Relaxed structures from a DFT study of interstitial H near the interface of Al2O3 on Si(001)

They can include metastable forms and reference structures, such as a clean host or a free molecule. Learned potentials proposed many of the starting structures, and made any amorphous part.

A periodic cell (Al54H5O93Si104, charge -1), relaxed in r2SCAN:
256
Lattice="10.8885 0 0 0 10.8885 0 0.0498 0.3116 31.9149" pbc="T T T"
O 1.471 4.265 -0.001
O 4.032 7.083 0.086
Si 0.251 5.306 0.515
Si 5.111 5.922 0.53
Si 6.011 10.437 0.492
Si 8.374 2.583 0.551
Si 7.741 8.773 0.635
Si 10.701 0.441 0.688
Si 2.573 3.206 0.682
Si 3.051 8.251 0.704
Si 6.872 1.343 1.843
Si 1.387 6.972 1.805
Si 6.806 6.981 1.831
Si 1.441 1.566 1.944
Si 9.581 4.172 1.863
Si 9.497 9.702 1.887
Si 4.113 4.346 1.983
Si 4.317 9.677 1.989
Si 8.215 5.6 3.142
Si 2.852 0.165 3.212
Si 5.519 2.839 3.155
Si 0.034 8.319 3.176
Si 0.024 2.872 3.32
Si 2.712 5.666 3.308
Si 8.213 0.145 3.354
Si 5.546 8.274 3.373
Si 6.875 4.225 4.527
Si 1.424 9.694 4.534
Si 4.153 1.536 4.598
Si 9.555 6.955 4.559
Si 9.579 1.516 4.683
Si 1.396 4.262 4.656
Si 4.109 6.964 4.678
Si 6.886 9.648 4.711
Si 5.523 5.566 5.937
Si 0.086 0.14 5.968
Si 5.495 0.164 5.988
Si 2.784 2.889 5.975
Si 8.205 2.906 5.982
Si 0.032 5.628 5.98
Si 8.251 8.288 6.011
Si 2.752 8.37 5.97
Si 1.424 1.516 7.342
Si 4.208 4.196 7.299
Si 9.574 4.256 7.35
Si 6.848 6.935 7.341
Si 1.366 7.042 7.316
Si 9.604 9.685 7.339
Si 6.865 1.519 7.352
H 1.637 4.477 7.443
Si 4.126 9.686 7.35
Si 2.579 5.399 8.472
Si 2.76 0.143 8.708
Si 8.221 0.132 8.69
Si 0.027 2.856 8.705
Si 5.515 2.879 8.703
Si 8.209 5.593 8.713
Si 5.443 8.264 8.704
Si 0.049 8.363 8.716
Si 4.127 1.517 10.035
Si 4.035 6.832 9.981
Si 9.573 6.985 10.05
Si 6.843 9.642 10.025
Si 9.561 1.492 10.086
Si 1.373 4.2 10.085
Si 6.856 4.235 10.082
Si 1.405 9.681 10.105
Si 5.517 0.166 11.361
Si 2.749 2.842 11.407
Si 8.178 2.851 11.446
Si 0.037 5.614 11.391
Si 5.507 5.625 11.411
Si 2.776 8.261 11.388
Si 8.202 8.314 11.434
Si 0.027 0.136 11.48
Si 4.171 4.179 12.694
Si 9.532 4.287 12.723
Si 4.17 9.67 12.661
Si 1.404 1.51 12.82
Si 6.827 1.474 12.837
Si 1.383 6.94 12.782
Si 6.889 6.95 12.844
Si 9.516 9.672 12.852
Si 2.821 5.517 14.005
Si 10.843 2.94 14.066
Si 5.521 8.414 14.095
Si 2.851 10.972 14.065
Si 5.447 2.855 14.169
Si 8.257 5.565 14.236
Si 10.872 8.269 14.174
Si 8.149 0.141 14.281
Si 4.143 6.97 15.264
Si 1.445 4.191 15.369
Si 1.427 9.666 15.381
Si 9.495 1.655 15.531
Si 6.816 4.188 15.549
Si 4.097 1.461 15.56
Si 9.589 6.933 15.694
Si 6.76 9.67 15.719
Si 0.462 0.607 16.421
Si 2.162 2.283 16.572
Si 2.664 8.129 16.625
Si 5.674 5.899 16.653
Si 0.514 5.799 16.762
Si 7.948 2.724 17.048
Si 7.962 8.089 17.038
Si 5.585 0.42 17.095
O 1.57 7.007 17.193
O 6.838 6.893 17.319
O 6.958 1.376 17.522
H 4.871 5.367 17.771
O 3.589 8.718 17.804
H 0.16 0.33 17.857
O 2.198 2.355 18.242
O 0.423 5.029 18.212
O 8.502 8.745 18.412
O 8.277 3.339 18.486
O 5.187 0.368 18.743
Al 1.072 3.624 19.244
Al 1.609 0.85 19.276
O 1.507 10.023 19.292
Al 7.016 0.886 19.407
Al 3.729 8.272 19.46
O 8.779 0.609 19.61
O 2.514 4.673 19.583
O 5.431 7.622 19.605
O 0.343 2.054 19.687
Al 1.167 6.048 19.738
O 5.441 4.691 19.833
O 7.928 5.617 19.863
Al 8.644 9.637 19.939
Al 6.267 6.164 20.019
O 2.253 7.472 20.017
Al 7.618 3.779 20.146
O 10.695 7.205 20.093
O 6.578 2.289 20.328
O 6.905 10.168 20.337
Al 4.433 0.205 20.422
Al 0.861 8.778 20.36
O 2.888 1.048 20.511
Al 9.829 1.606 20.628
Al 3.916 4.425 20.567
O 0.299 4.678 20.583
Al 9.126 6.635 20.703
O 4.281 9.398 20.716
O 10.172 9.626 20.81
Al 6.024 8.71 20.982
O 8.083 8.108 21.095
O 9.07 3.138 21.165
O 4.136 3.035 21.628
O 6.113 6.618 21.782
O 5.22 0.73 21.936
O 10.613 0.933 22.045
O 3.415 5.495 21.997
Al 2.816 1.903 22.06
Al 5.851 2.497 22.071
O 6.93 4.055 22.06
Al 10.441 4.436 22.143
O 1.382 9.213 22.117
O 9.091 5.694 22.235
O 1.527 3.11 22.379
Al 10.646 10.037 22.519
Al 4.658 6.465 22.748
O 6.219 9.135 22.75
O 7.37 1.666 22.913
Al 8.214 8.443 22.895
Al 6.671 10.929 22.91
Al 8.329 3.117 22.973
Al 2.18 4.642 22.968
O 0.726 5.602 23.062
Al 7.227 5.575 23.098
O 10.003 8.303 23.184
O 2.183 0.891 23.34
O 3.986 7.96 23.267
O 8.357 10.216 23.253
O 10.074 3.171 23.448
Al 2.434 8.77 23.412
Al 0.432 1.81 23.511
O 5.298 2.728 23.972
O 5.491 5.569 23.986
Al 10.911 6.989 23.951
O 7.659 7.147 23.962
O 10.754 10.821 24.247
O 7.956 4.347 24.311
Al 4.988 9.176 24.282
O 3.001 4.119 24.416
O 5.742 10.827 24.509
O 1.471 7.841 24.577
Al 4.756 4.204 24.708
O 3.211 9.759 24.728
Al 9.138 10.49 24.84
Al 2.154 0.449 25.095
Al 5.082 1.423 25.098
O 1.047 2.062 25.297
O 10.251 6.161 25.359
Al 8.874 5.06 25.596
O 5.714 8.285 25.649
O 3.454 1.579 25.714
Al 7.404 7.677 25.651
O 8.552 9.052 25.7
Al 2.316 3.174 25.857
O 8.563 0.62 26.183
Al 2.008 8.442 26.2
O 7.72 6.093 26.446
O 1.44 10.224 26.436
O 4.488 4.343 26.485
O 1.851 4.93 26.515
O 5.884 2.025 26.567
O 9.878 4.221 26.811
O 3.474 7.438 26.763
Al 0.288 5.744 26.912
Al 3.383 5.702 27.066
Al 7.364 1.378 27.18
O 0.806 7.522 27.179
Al 5.187 8.108 27.42
Al 8.229 9.754 27.366
O 2.724 2.908 27.746
Al 4.725 2.867 27.679
O 7.258 8.286 27.68
Al 0.413 10.859 27.749
Al 9.683 2.979 28
O 9.939 9.721 27.954
O 7.969 2.654 28.18
Al 7.62 6.586 28.173
O 7.055 10.89 28.211
O 10.616 1.515 28.339
O 5.659 6.543 28.265
O 4.688 9.432 28.371
O 9.447 6.879 28.516
Al 10.647 8.131 28.479
O 0.531 5.224 28.675
O 4.428 1.356 28.767
Al 1.911 4.194 28.928
O 3.318 5.282 28.851
O 1.803 10.937 28.93
Al 2.699 1.543 28.951
O 5.603 3.78 28.952
Al 5.456 10.758 29.122
O 7.967 5.225 29.294
Al 5.005 5.403 29.422
Al 7.284 3.64 29.536
Al 9.822 5.409 29.618
O 9.92 3.519 29.682
O 1.644 2.679 29.91
O 0.572 8.583 29.876
Al 10.844 2.068 30.198
Al 1.408 9.941 30.379
O 5.713 10.93 30.833
O 0.396 0.42 31.032
O 5.541 5.552 31.032
O 7.546 3.157 31.15
O 10.309 6.029 31.154
H 8.213 8.713 31.163
H 3.446 2.902 31.515
O 2.647 9.611 31.478
O 9.792 1.984 31.871

A periodic cell (Al54H5O93Si104, charge -1), relaxed in r2SCAN:
256
Lattice="10.8885 0 0 0 10.8885 0 0.0498 0.3116 31.9149" pbc="T T T"
O 1.455 4.247 0
O 4.038 7.076 0.083
Si 0.234 5.291 0.52
Si 5.12 5.918 0.528
Si 6.013 10.438 0.493
Si 8.381 2.588 0.563
Si 7.747 8.776 0.638
Si 10.71 0.455 0.709
Si 2.56 3.191 0.688
Si 3.056 8.249 0.689
Si 6.879 1.339 1.85
Si 1.379 6.973 1.775
Si 6.811 6.984 1.831
Si 9.594 4.149 1.896
Si 9.496 9.712 1.896
Si 1.421 1.585 1.985
Si 4.111 4.339 1.966
Si 4.316 9.677 1.983
Si 8.202 5.582 3.141
Si 2.835 0.149 3.211
Si 5.511 2.832 3.155
Si 0.031 8.309 3.17
Si 2.735 5.702 3.257
Si 8.227 0.158 3.37
Si 0.101 2.96 3.397
Si 5.56 8.289 3.369
Si 6.861 4.213 4.54
Si 9.522 6.962 4.549
Si 1.416 9.674 4.545
Si 4.166 1.493 4.592
Si 4.12 6.971 4.647
Si 9.609 1.543 4.658
Si 6.896 9.656 4.713
Si 1.584 4.442 4.852
H 2.511 5.341 5.913
Si 5.482 5.551 5.932
Si 0.061 0.124 5.952
Si 5.494 0.141 5.994
Si 2.807 2.792 5.984
Si 8.196 2.878 5.97
Si 10.838 5.65 5.987
Si 2.742 8.325 5.966
Si 8.234 8.28 6.013
Si 1.414 1.465 7.337
Si 4.121 4.213 7.308
Si 9.536 4.242 7.343
Si 6.839 6.905 7.329
Si 1.39 6.952 7.325
Si 4.101 9.671 7.34
Si 9.607 9.661 7.338
Si 6.849 1.516 7.353
Si 2.754 0.125 8.724
Si 8.234 0.138 8.682
Si 0.036 2.858 8.675
Si 5.486 2.889 8.693
Si 2.769 5.578 8.663
Si 8.199 5.583 8.724
Si 0.066 8.329 8.708
Si 5.475 8.29 8.681
Si 4.128 1.508 10.031
Si 1.404 4.226 10.028
Si 9.569 6.983 10.045
Si 6.863 9.657 10.03
Si 9.573 1.5 10.08
Si 6.848 4.218 10.08
Si 4.124 6.922 10.062
Si 1.392 9.668 10.108
Si 5.521 0.168 11.362
Si 2.744 2.84 11.382
Si 8.182 2.847 11.444
Si 0.041 5.607 11.366
Si 5.529 5.603 11.443
Si 2.76 8.28 11.424
Si 8.208 8.313 11.435
Si 0.026 0.137 11.479
Si 4.156 4.168 12.697
Si 9.542 4.284 12.713
Si 4.181 9.678 12.675
Si 1.403 1.515 12.812
Si 6.831 1.471 12.839
Si 1.377 6.922 12.786
Si 6.899 6.958 12.855
Si 9.515 9.675 12.854
Si 2.818 5.51 14.014
Si 10.843 2.937 14.066
Si 5.524 8.412 14.108
Si 2.851 10.982 14.063
Si 5.447 2.851 14.168
Si 8.269 5.563 14.232
Si 10.872 8.268 14.171
Si 8.147 11.026 14.286
Si 4.143 6.964 15.269
Si 1.44 4.186 15.376
Si 1.431 9.666 15.374
Si 9.495 1.652 15.532
Si 6.822 4.186 15.541
Si 4.096 1.463 15.565
Si 9.59 6.935 15.694
Si 6.76 9.671 15.728
Si 0.461 0.601 16.423
Si 2.158 2.28 16.579
Si 2.666 8.13 16.624
Si 5.679 5.893 16.652
Si 0.512 5.8 16.765
Si 7.963 8.088 17.041
Si 5.582 0.421 17.102
Si 7.947 2.722 17.051
O 1.568 7.01 17.185
O 6.841 6.89 17.315
O 6.955 1.376 17.525
H 4.881 5.35 17.77
O 3.587 8.719 17.804
H 0.155 0.318 17.856
O 2.195 2.353 18.246
O 0.422 5.033 18.215
O 8.506 8.741 18.414
O 8.275 3.343 18.485
O 5.182 0.37 18.746
Al 1.606 0.85 19.285
Al 1.064 3.624 19.25
O 1.503 10.024 19.293
Al 7.013 0.884 19.415
Al 3.729 8.269 19.461
O 8.776 0.607 19.612
O 2.507 4.671 19.59
O 5.431 7.621 19.603
O 0.337 2.052 19.686
Al 1.163 6.048 19.748
O 5.43 4.694 19.834
O 7.924 5.616 19.867
Al 8.642 9.633 19.943
Al 6.261 6.161 20.027
O 2.25 7.471 20.015
O 10.692 7.206 20.099
Al 7.621 3.778 20.151
O 6.576 2.291 20.328
O 6.902 10.162 20.332
Al 4.428 0.203 20.429
Al 0.859 8.778 20.364
O 2.883 1.047 20.518
Al 9.826 1.602 20.632
Al 3.909 4.426 20.575
O 0.287 4.679 20.584
Al 9.124 6.632 20.71
O 4.279 9.395 20.717
O 10.17 9.626 20.812
Al 6.022 8.706 20.985
O 8.082 8.106 21.099
O 9.067 3.135 21.168
O 4.133 3.033 21.632
O 6.106 6.622 21.785
O 5.222 0.728 21.936
O 10.615 0.932 22.046
O 3.411 5.496 22.002
Al 2.808 1.908 22.066
Al 5.848 2.497 22.075
O 6.928 4.056 22.061
O 1.379 9.213 22.121
Al 10.443 4.433 22.151
O 9.088 5.689 22.239
O 1.52 3.117 22.376
Al 10.641 10.036 22.523
Al 4.654 6.465 22.755
O 6.217 9.136 22.751
O 7.369 1.667 22.913
Al 8.211 8.443 22.9
Al 6.669 10.929 22.916
Al 8.327 3.117 22.977
Al 2.177 4.643 22.977
O 0.724 5.604 23.065
Al 7.224 5.574 23.105
O 10 8.301 23.187
O 2.177 0.896 23.345
O 3.982 7.96 23.27
O 8.357 10.217 23.251
Al 2.431 8.772 23.418
Al 0.426 1.804 23.521
O 10.071 3.168 23.452
O 5.297 2.727 23.974
O 5.488 5.565 23.988
Al 10.908 6.989 23.959
O 7.655 7.146 23.965
O 10.747 10.825 24.248
O 7.954 4.345 24.313
Al 4.984 9.178 24.285
O 2.999 4.113 24.418
O 5.742 10.828 24.512
O 1.467 7.845 24.583
Al 4.753 4.201 24.714
O 3.212 9.767 24.723
Al 9.131 10.494 24.842
Al 2.156 0.451 25.102
Al 5.081 1.423 25.103
O 1.046 2.061 25.303
O 10.247 6.159 25.364
Al 8.872 5.056 25.601
O 5.708 8.282 25.65
O 3.453 1.58 25.719
Al 7.398 7.676 25.656
O 8.543 9.055 25.697
Al 2.312 3.177 25.866
O 8.559 0.625 26.181
Al 1.999 8.438 26.211
O 7.715 6.088 26.445
O 1.438 10.221 26.437
O 4.482 4.342 26.489
O 1.847 4.934 26.51
O 5.881 2.027 26.571
O 9.875 4.215 26.815
O 3.468 7.437 26.767
Al 0.284 5.741 26.92
Al 3.377 5.701 27.073
Al 7.36 1.378 27.185
O 0.8 7.52 27.188
Al 5.181 8.105 27.421
Al 8.224 9.75 27.367
Al 4.719 2.864 27.685
O 7.255 8.279 27.677
O 2.719 2.91 27.752
Al 0.409 10.855 27.754
Al 9.679 2.973 28.005
O 9.933 9.716 27.95
O 7.965 2.651 28.187
Al 7.616 6.579 28.173
O 7.05 10.886 28.208
O 10.609 1.508 28.345
O 5.653 6.539 28.261
O 4.687 9.43 28.372
O 9.444 6.872 28.515
Al 10.639 8.128 28.488
O 0.53 5.221 28.68
O 4.421 1.352 28.767
Al 1.908 4.192 28.948
O 3.314 5.281 28.857
O 1.798 10.934 28.931
Al 2.693 1.54 28.955
O 5.599 3.776 28.957
Al 5.452 10.756 29.125
O 7.963 5.218 29.291
Al 5.004 5.401 29.424
Al 7.279 3.635 29.546
Al 9.816 5.401 29.62
O 9.919 3.515 29.683
O 1.638 2.673 29.913
O 0.558 8.591 29.885
Al 10.837 2.064 30.21
Al 1.405 9.943 30.387
O 5.721 10.935 30.832
O 0.404 0.423 31.048
O 5.557 5.557 31.027
O 7.55 3.152 31.157
O 10.296 6.018 31.157
H 8.223 8.721 31.164
H 3.426 2.881 31.519
O 2.672 9.604 31.45
O 9.795 1.986 31.873

A periodic cell (Al54H5O93Si104, net moment 1 μB), relaxed in r2SCAN:
256
Lattice="10.8885 0 0 0 10.8885 0 0.0498 0.3116 31.9149" pbc="T T T"
O 1.452 4.245 0.035
O 4.032 7.096 0.101
Si 8.37 2.584 0.545
Si 0.239 5.297 0.523
Si 5.103 5.924 0.529
Si 6.004 10.433 0.491
Si 7.735 8.766 0.634
Si 10.696 0.447 0.676
Si 2.565 3.19 0.692
Si 3.042 8.258 0.712
Si 6.869 1.341 1.838
Si 1.383 6.964 1.803
Si 6.801 6.978 1.834
Si 9.564 4.171 1.871
Si 9.492 9.706 1.873
Si 1.433 1.552 1.954
Si 4.105 4.343 1.982
Si 4.312 9.681 1.997
Si 5.519 2.842 3.15
Si 2.845 0.16 3.231
Si 8.203 5.598 3.154
Si 0.035 8.327 3.157
Si 8.206 0.139 3.346
Si 0.008 2.86 3.315
Si 2.705 5.66 3.31
Si 5.541 8.271 3.372
Si 6.863 4.221 4.542
Si 9.545 6.989 4.539
Si 1.421 9.674 4.544
Si 4.158 1.545 4.597
Si 1.375 4.251 4.645
Si 9.576 1.499 4.679
Si 4.107 6.957 4.673
Si 6.876 9.649 4.706
Si 10.893 5.643 5.945
Si 0.075 0.116 5.962
Si 5.488 0.164 5.988
Si 2.763 2.871 5.969
Si 8.199 2.884 5.976
Si 5.492 5.556 5.95
Si 2.748 8.335 5.979
Si 8.239 8.292 6.011
Si 1.439 1.459 7.334
H 0.492 3.834 7.309
Si 4.129 4.222 7.325
Si 9.537 4.281 7.327
Si 6.846 6.923 7.333
Si 1.393 6.965 7.338
Si 4.121 9.676 7.343
Si 9.607 9.666 7.342
Si 6.853 1.519 7.357
Si 2.768 0.112 8.719
Si 8.238 0.143 8.691
Si 0.08 2.87 8.663
Si 5.476 2.879 8.697
Si 2.776 5.59 8.678
Si 8.19 5.601 8.733
Si 0.054 8.323 8.712
Si 5.489 8.303 8.684
Si 4.121 1.504 10.038
Si 1.411 4.237 10.043
Si 6.868 9.665 10.039
Si 9.565 1.498 10.096
Si 6.843 4.218 10.075
Si 4.136 6.938 10.064
Si 9.568 6.983 10.059
Si 1.395 9.663 10.101
Si 5.521 0.172 11.368
Si 2.743 2.84 11.391
Si 8.175 2.85 11.447
Si 0.041 5.608 11.379
Si 5.532 5.607 11.444
Si 2.762 8.283 11.427
Si 8.209 8.319 11.444
Si 0.032 0.13 11.478
Si 4.16 4.17 12.698
Si 9.537 4.283 12.716
Si 4.182 9.68 12.678
Si 1.403 1.511 12.814
Si 6.829 1.474 12.844
Si 1.38 6.925 12.791
Si 6.902 6.959 12.858
Si 9.52 9.674 12.86
Si 2.82 5.51 14.016
Si 10.841 2.933 14.064
Si 5.526 8.415 14.108
Si 2.852 10.982 14.067
Si 5.445 2.853 14.173
Si 8.269 5.564 14.236
Si 10.874 8.267 14.177
Si 8.149 0.139 14.285
Si 4.145 6.966 15.266
Si 1.439 4.183 15.373
Si 1.431 9.668 15.378
Si 9.495 1.652 15.531
Si 6.821 4.188 15.544
Si 4.096 1.464 15.566
Si 9.593 6.933 15.696
Si 6.762 9.674 15.727
Si 0.455 0.599 16.426
Si 2.156 2.276 16.58
Si 2.669 8.132 16.624
Si 5.679 5.896 16.653
Si 0.515 5.798 16.766
Si 7.967 8.09 17.039
Si 5.586 0.423 17.104
Si 7.949 2.723 17.05
O 1.571 7.01 17.174
O 6.845 6.893 17.304
O 6.96 1.377 17.518
H 4.88 5.354 17.768
O 3.598 8.717 17.797
H 0.141 0.31 17.854
O 2.202 2.35 18.243
O 0.429 5.029 18.211
O 8.513 8.746 18.406
O 8.282 3.347 18.479
O 5.186 0.37 18.742
Al 1.616 0.849 19.29
Al 1.071 3.624 19.252
O 1.511 10.024 19.279
Al 7.022 0.884 19.416
Al 3.742 8.268 19.457
O 8.784 0.61 19.606
O 2.514 4.671 19.585
O 5.444 7.623 19.593
O 0.345 2.051 19.683
O 5.437 4.697 19.826
Al 1.173 6.048 19.751
O 7.933 5.618 19.861
Al 8.651 9.636 19.939
Al 6.27 6.162 20.024
O 2.26 7.472 20.006
Al 7.629 3.781 20.149
O 10.702 7.206 20.093
O 6.584 2.294 20.322
O 6.91 10.164 20.326
Al 4.438 0.201 20.429
Al 0.868 8.78 20.356
O 2.893 1.046 20.518
Al 9.833 1.603 20.63
Al 3.918 4.427 20.57
O 0.296 4.678 20.582
Al 9.132 6.635 20.705
O 4.289 9.393 20.713
O 10.181 9.63 20.804
Al 6.033 8.704 20.981
O 8.091 8.111 21.092
O 9.075 3.136 21.163
O 4.142 3.035 21.627
O 6.115 6.628 21.779
O 5.232 0.73 21.933
O 10.622 0.933 22.044
O 3.419 5.498 21.997
Al 2.821 1.908 22.064
Al 5.857 2.5 22.07
O 6.936 4.059 22.056
Al 10.448 4.437 22.148
O 1.39 9.213 22.112
O 9.095 5.693 22.234
O 1.533 3.116 22.379
Al 10.653 10.037 22.517
Al 4.662 6.468 22.749
O 6.23 9.137 22.747
O 7.376 1.67 22.91
Al 8.219 8.447 22.894
Al 6.679 10.931 22.914
Al 8.335 3.12 22.974
Al 2.186 4.647 22.973
O 0.732 5.607 23.059
Al 7.233 5.577 23.099
O 10.009 8.305 23.18
O 2.187 0.893 23.338
O 3.993 7.964 23.265
O 8.365 10.22 23.254
O 10.079 3.171 23.448
Al 2.44 8.772 23.411
Al 0.436 1.809 23.513
Al 10.916 6.993 23.949
O 5.302 2.731 23.968
O 5.498 5.572 23.982
O 7.667 7.149 23.961
O 10.763 10.821 24.246
O 7.96 4.349 24.31
Al 4.994 9.178 24.281
O 3.005 4.13 24.424
O 5.749 10.828 24.508
O 1.477 7.844 24.576
Al 4.765 4.207 24.707
O 3.216 9.761 24.726
Al 9.148 10.488 24.84
Al 2.16 0.447 25.092
Al 5.088 1.425 25.093
O 1.051 2.061 25.298
O 10.26 6.163 25.358
Al 8.88 5.065 25.593
Al 7.411 7.68 25.649
O 5.722 8.289 25.649
O 3.459 1.579 25.705
O 8.564 9.05 25.702
Al 2.325 3.167 25.852
O 8.572 0.616 26.188
Al 2.014 8.444 26.198
O 7.728 6.098 26.447
O 1.448 10.226 26.436
O 4.503 4.347 26.485
O 1.858 4.92 26.543
O 5.889 2.023 26.565
O 9.883 4.227 26.811
O 3.482 7.441 26.759
Al 0.292 5.75 26.913
Al 3.399 5.707 27.061
Al 7.368 1.377 27.178
O 0.812 7.526 27.182
Al 5.195 8.113 27.419
Al 8.238 9.757 27.366
O 2.74 2.899 27.735
Al 4.736 2.869 27.677
O 7.261 8.292 27.682
Al 0.419 10.866 27.741
Al 9.684 2.983 27.993
O 9.948 9.727 27.96
O 7.973 2.655 28.177
Al 7.624 6.592 28.173
O 7.062 10.893 28.216
O 10.626 1.524 28.334
O 5.665 6.547 28.266
O 4.69 9.431 28.377
O 9.448 6.889 28.527
Al 10.654 8.135 28.483
O 0.527 5.231 28.68
O 4.438 1.358 28.772
O 3.326 5.284 28.844
Al 2.709 1.546 28.947
Al 1.916 4.198 28.876
O 1.806 10.943 28.932
O 5.61 3.781 28.955
Al 5.461 10.758 29.117
O 7.969 5.23 29.297
Al 5.01 5.403 29.416
Al 7.292 3.641 29.529
Al 9.823 5.413 29.616
O 9.915 3.52 29.681
O 1.654 2.696 29.895
O 0.575 8.581 29.889
Al 10.857 2.08 30.179
Al 1.409 9.946 30.375
O 5.708 10.923 30.837
O 0.397 0.433 31.027
O 5.529 5.555 31.035
O 7.539 3.162 31.151
O 10.299 6.02 31.165
H 8.203 8.7 31.163
H 3.433 2.88 31.529
O 2.629 9.625 31.501
O 9.792 1.996 31.879
